Relaxed structures: Immm V3B4(001) on I4/mcm W2B(101)

9 cells of V3B4(001) on 4 of W2B(101), with [310] along [1-1-1]; the film is strained by +3.6% and −3.2% in the plane and +0.1% along its normal. The learned potential PET-MAD placed the film on the substrate, for up to three pairs of terminations. DFT then relaxed up to 6 Å on each side of the interface, with the rest of the substrate held and the rest of the film rigid, and the same atoms of each slab alone.

The interface (100 B, 54 V and 56 W atoms), relaxed in r2SCAN+rVV10:
210
Lattice="9.1663 0 0 2.4651 8.8286 0 0 0 38.4" pbc="T T F"
W 2.284 3.907 7.029
W 6.867 3.907 7.029
W 3.517 8.322 7.029
W 8.1 8.322 7.029
B 2.123 1.625 7.139
B 6.706 1.625 7.139
B 3.356 6.039 7.139
B 7.939 6.039 7.139
W 4.453 2.154 7.426
W 9.036 2.154 7.426
W 5.686 6.568 7.426
W 10.269 6.568 7.426
W 3.218 0.12 8.579
W 7.801 0.12 8.579
W 4.45 4.534 8.579
W 9.033 4.534 8.579
B 0.925 0.745 9.005
B 5.508 0.745 9.005
B 2.158 5.16 9.005
B 6.741 5.16 9.005
W 2.095 2.783 9.262
W 6.678 2.783 9.262
W 3.327 7.197 9.262
W 7.91 7.197 9.262
W 4.359 2.146 10.479
W 8.942 2.146 10.479
W 5.591 6.561 10.479
W 10.175 6.561 10.479
B 5.513 4.199 10.754
B 10.096 4.199 10.754
B 6.746 8.613 10.754
B 11.329 8.613 10.754
W 2.006 0.35 11.049
W 6.59 0.35 11.049
W 3.239 4.764 11.049
W 7.822 4.764 11.049
W 2.022 2.719 12.276
W 6.605 2.719 12.276
W 3.255 7.133 12.276
W 7.838 7.133 12.276
B 4.314 3.274 12.564
B 8.897 3.274 12.564
B 5.546 7.689 12.564
B 10.13 7.689 12.564
W 4.232 0.918 12.852
W 8.816 0.918 12.852
W 5.465 5.332 12.852
W 10.048 5.332 12.852
W 1.927 0.242 14.071
W 6.514 0.301 14.092
W 3.173 4.686 14.066
W 7.737 4.693 14.077
B 8.894 6.787 14.346
B 3.059 2.31 14.404
B 7.655 2.351 14.421
B 4.31 6.724 14.43
W 9.944 2.899 14.635
W 5.381 2.906 14.681
W 6.599 7.302 14.681
W 11.199 7.325 14.652
W 9.961 5.259 15.769
W 4.181 0.841 15.883
W 8.757 0.838 15.872
B 1.916 1.48 16.019
W 5.382 5.262 15.953
B 3.104 5.847 16.121
B 7.641 5.842 16.148
B 6.459 1.412 16.226
W 3.1 3.479 16.459
W 4.288 7.895 16.525
W 8.818 7.888 16.489
W 7.544 3.513 16.566
W 9.901 2.846 17.602
W 11.052 7.201 17.642
B 1.872 4.899 17.748
W 5.307 2.791 17.853
W 6.639 7.277 17.949
B 0.617 0.435 18.002
B 5.219 0.505 18.006
W 2.803 1.104 18.076
W 8.838 5.447 18.055
W 7.683 1.091 18.233
W 4.018 5.563 18.271
B 6.328 4.929 18.866
V 0.92 1.834 19.939
V 7.322 3.012 19.917
V 1.752 4.849 19.926
V 8.899 8.655 19.93
V 2.623 7.834 19.97
V 3.888 0.84 20.125
V 4.559 3.863 20.08
V 5.356 6.79 20.09
V 8.02 5.848 20.192
B 8.263 0.92 20.625
B 3.545 5.813 20.648
B 9.939 6.792 20.65
B 5.562 1.955 20.7
B 2.747 2.843 20.683
B 9.119 3.888 20.665
B 4.424 8.776 20.704
B 6.306 4.843 20.777
B 7.147 7.745 20.761
B 2.162 6.319 21.549
B 0.527 0.435 21.571
B 6.918 1.415 21.562
B 4.137 2.393 21.62
B 1.346 3.356 21.552
B 7.735 4.325 21.637
B 8.571 7.297 21.63
B 5.77 8.264 21.649
B 4.917 5.329 21.652
V 8.71 2.384 22.445
V 5.12 0.43 22.494
V 2.327 1.413 22.479
V 5.937 3.356 22.505
V 3.131 4.34 22.477
V 9.538 5.328 22.477
V 6.746 6.311 22.53
V 3.965 7.296 22.49
V 10.354 8.276 22.454
B 0.523 0.427 23.32
B 6.915 1.407 23.323
B 4.129 2.386 23.348
B 1.344 3.362 23.321
B 2.166 6.314 23.317
B 7.736 4.342 23.354
B 4.941 5.325 23.359
B 8.562 7.298 23.354
B 5.773 8.275 23.362
B 8.302 0.917 24.258
B 5.525 1.892 24.273
B 2.734 2.879 24.268
B 9.128 3.853 24.269
B 6.342 4.835 24.284
B 3.551 5.824 24.273
B 9.951 6.799 24.268
B 7.168 7.785 24.286
B 4.375 8.768 24.272
V 3.718 0.915 24.942
V 0.937 1.896 24.942
V 7.321 2.877 24.942
V 4.54 3.858 24.942
V 1.758 4.839 24.942
V 8.143 5.82 24.942
V 5.361 6.801 24.942
V 2.58 7.782 24.942
V 8.965 8.763 24.942
V 8.301 0.915 26.582
V 5.52 1.896 26.582
V 2.738 2.877 26.582
V 9.123 3.858 26.582
V 6.341 4.839 26.582
V 3.56 5.82 26.582
V 9.944 6.801 26.582
V 7.163 7.782 26.582
V 4.381 8.762 26.582
B 3.718 0.915 27.255
B 0.937 1.896 27.255
B 7.321 2.877 27.255
B 4.54 3.858 27.255
B 1.758 4.838 27.255
B 8.143 5.819 27.255
B 5.362 6.8 27.255
B 2.58 7.781 27.255
B 8.965 8.762 27.255
B 5.109 0.424 28.184
B 2.327 1.405 28.184
B 8.712 2.385 28.184
B 5.93 3.366 28.184
B 3.149 4.347 28.184
B 9.534 5.328 28.184
B 6.752 6.309 28.184
B 3.97 7.29 28.184
B 10.355 8.271 28.184
V 0.526 0.424 29.016
V 6.91 1.404 29.016
V 4.129 2.385 29.016
V 1.347 3.366 29.016
V 7.732 4.347 29.016
V 4.951 5.328 29.016
V 2.169 6.309 29.016
V 8.554 7.29 29.016
V 5.772 8.271 29.016
B 5.11 0.424 29.916
B 2.328 1.405 29.916
B 8.713 2.385 29.916
B 5.931 3.366 29.916
B 3.15 4.347 29.916
B 9.534 5.328 29.916
B 6.753 6.309 29.916
B 3.971 7.29 29.916
B 10.356 8.271 29.916
B 3.72 0.909 30.875
B 0.938 1.89 30.875
B 7.323 2.871 30.875
B 4.541 3.852 30.875
B 1.76 4.833 30.875
B 8.145 5.814 30.875
B 5.363 6.795 30.875
B 2.581 7.776 30.875
B 8.966 8.757 30.875
V 8.302 0.913 31.401
V 5.521 1.894 31.401
V 2.739 2.875 31.401
V 9.124 3.856 31.401
V 6.342 4.837 31.401
V 3.561 5.818 31.401
V 9.945 6.799 31.401
V 7.164 7.78 31.401
V 4.382 8.761 31.401

The strained slab of Immm V3B4(001) alone (72 B and 54 V atoms), relaxed in r2SCAN+rVV10:
126
Lattice="9.1663 0 0 2.4651 8.8286 0 0 0 25.6" pbc="T T F"
V 3.755 0.913 7.126
V 0.974 1.894 7.126
V 7.358 2.875 7.126
V 4.577 3.856 7.126
V 1.795 4.837 7.126
V 8.18 5.818 7.126
V 5.399 6.799 7.126
V 2.617 7.78 7.126
V 9.002 8.761 7.126
B 8.338 0.914 7.707
B 5.557 1.895 7.708
B 2.775 2.876 7.708
B 9.16 3.857 7.707
B 6.378 4.838 7.707
B 3.597 5.819 7.708
B 9.982 6.8 7.707
B 7.2 7.78 7.707
B 4.418 8.761 7.707
B 0.563 0.423 8.626
B 6.947 1.404 8.626
B 4.166 2.385 8.626
B 1.384 3.366 8.626
B 7.769 4.347 8.626
B 4.987 5.328 8.626
B 2.206 6.309 8.626
B 8.591 7.29 8.626
B 5.809 8.271 8.626
V 5.146 0.423 9.528
V 2.364 1.404 9.528
V 8.749 2.385 9.528
V 5.968 3.366 9.528
V 3.186 4.347 9.528
V 9.571 5.328 9.528
V 6.789 6.309 9.528
V 4.008 7.29 9.528
V 10.392 8.271 9.528
B 0.563 0.423 10.376
B 6.948 1.404 10.376
B 4.166 2.385 10.376
B 1.385 3.366 10.376
B 7.769 4.347 10.376
B 4.988 5.328 10.376
B 2.206 6.309 10.376
B 8.591 7.29 10.376
B 5.809 8.271 10.376
B 8.338 0.913 11.306
B 5.557 1.895 11.306
B 2.775 2.876 11.306
B 9.16 3.856 11.306
B 6.378 4.837 11.306
B 3.597 5.818 11.306
B 9.982 6.799 11.306
B 7.2 7.78 11.306
B 4.419 8.761 11.306
V 3.755 0.914 11.977
V 0.974 1.895 11.977
V 7.358 2.876 11.977
V 4.577 3.857 11.977
V 1.795 4.837 11.977
V 8.18 5.818 11.977
V 5.399 6.799 11.977
V 2.617 7.78 11.977
V 9.002 8.761 11.977
V 8.338 0.913 13.618
V 5.557 1.894 13.618
V 2.775 2.875 13.618
V 9.16 3.856 13.618
V 6.378 4.837 13.618
V 3.597 5.818 13.618
V 9.982 6.799 13.618
V 7.2 7.78 13.618
V 4.418 8.761 13.618
B 3.755 0.913 14.29
B 0.974 1.894 14.29
B 7.358 2.875 14.29
B 4.577 3.856 14.29
B 1.795 4.837 14.29
B 8.18 5.818 14.29
B 5.399 6.799 14.29
B 2.617 7.78 14.29
B 9.002 8.761 14.29
B 5.146 0.422 15.22
B 2.364 1.403 15.22
B 8.749 2.384 15.22
B 5.967 3.365 15.22
B 3.186 4.346 15.22
B 9.57 5.327 15.22
B 6.789 6.308 15.22
B 4.007 7.289 15.22
B 10.392 8.27 15.22
V 0.563 0.422 16.051
V 6.947 1.403 16.051
V 4.166 2.384 16.051
V 1.384 3.365 16.051
V 7.769 4.346 16.051
V 4.988 5.327 16.051
V 2.206 6.308 16.051
V 8.591 7.289 16.051
V 5.809 8.269 16.051
B 5.147 0.422 16.951
B 2.365 1.403 16.951
B 8.75 2.384 16.951
B 5.968 3.365 16.951
B 3.187 4.346 16.951
B 9.572 5.327 16.951
B 6.79 6.308 16.951
B 4.008 7.289 16.951
B 10.393 8.27 16.951
B 3.757 0.907 17.91
B 0.975 1.888 17.91
B 7.36 2.869 17.91
B 4.578 3.85 17.91
B 1.797 4.831 17.91
B 8.181 5.812 17.91
B 5.4 6.793 17.91
B 2.618 7.774 17.91
B 9.003 8.755 17.91
V 8.339 0.911 18.436
V 5.558 1.892 18.436
V 2.776 2.873 18.436
V 9.161 3.854 18.436
V 6.379 4.835 18.436
V 3.598 5.816 18.436
V 9.982 6.797 18.436
V 7.201 7.778 18.436
V 4.419 8.759 18.436
